Relaxed crystal structures

KNbOCl4 (C2), relaxed in r2SCAN+rVV10:
{"group": "C2", "cell": {"a": 12.167, "b": 3.996, "c": 7.144, "beta": 107.75}, "sites": [["K", "2a", 0, 0, 0], ["Nb", "2b", 0, 0.5613, 0.5], ["O", "2b", 0, 1.0016, 0.5], ["Cl", "4c", 0.1415, 0.493, 0.3334], ["Cl", "4c", 0.1463, 0.4933, 0.8106]]}

Na2TaNbO6 (R3), relaxed in r2SCAN+rVV10:
{"group": "R3", "cell": {"a": 5.468, "c": 13.636}, "sites": [["Na", "3a", 0, 0, 0.256], ["Na", "3a", 0, 0, 0.7566], ["Nb", "3a", 0, 0, -0.0028], ["Ta", "3a", 0, 0, 0.4969], ["O", "9b", 0.099, 0.3373, 0.0688], ["O", "9b", 0.663, 0.9021, 0.5687]]}

LiNbWO6 (R3), relaxed in r2SCAN+rVV10:
{"group": "R3", "cell": {"a": 5.108, "c": 13.687}, "sites": [["Li", "3a", 0, 0, 0.28], ["W", "3a", 0, 0, -0.0049], ["Nb", "3a", 0, 0, 0.4998], ["O", "9b", 0.0709, 0.337, 0.0598], ["O", "9b", 0.658, 0.9554, 0.5654]]}

MgNb2O6 (R3), relaxed in r2SCAN+rVV10:
{"group": "R3", "cell": {"a": 5.207, "c": 13.915}, "sites": [["Mg", "3a", 0, 0, 0.285], ["Nb", "3a", 0, 0, -0.0046], ["Nb", "3a", 0, 0, 0.4986], ["O", "9b", 0.0844, 0.3486, 0.0588], ["O", "9b", 0.6682, 0.973, 0.5635]]}

Li2TaNbO6 (R3), relaxed in r2SCAN+rVV10:
{"group": "R3", "cell": {"a": 5.115, "c": 13.799}, "sites": [["Li", "3a", 0, 0, 0.282], ["Li", "3a", 0, 0, 0.7851], ["Nb", "3a", 0, 0, 0.0009], ["Ta", "3a", 0, 0, 0.5003], ["O", "9b", 0.0444, 0.3445, 0.0669], ["O", "9b", 0.6557, 0.9564, 0.5666]]}

KLiNb2O6 (R3), relaxed in r2SCAN+rVV10:
{"group": "R3", "cell": {"a": 5.524, "c": 13.965}, "sites": [["Li", "3a", 0, 0, 0.275], ["K", "3a", 0, 0, 0.7245], ["Nb", "3a", 0, 0, -0.0234], ["Nb", "3a", 0, 0, 0.4811], ["O", "9b", 0.1435, 0.343, 0.0423], ["O", "9b", 0.6669, 0.901, 0.547]]}
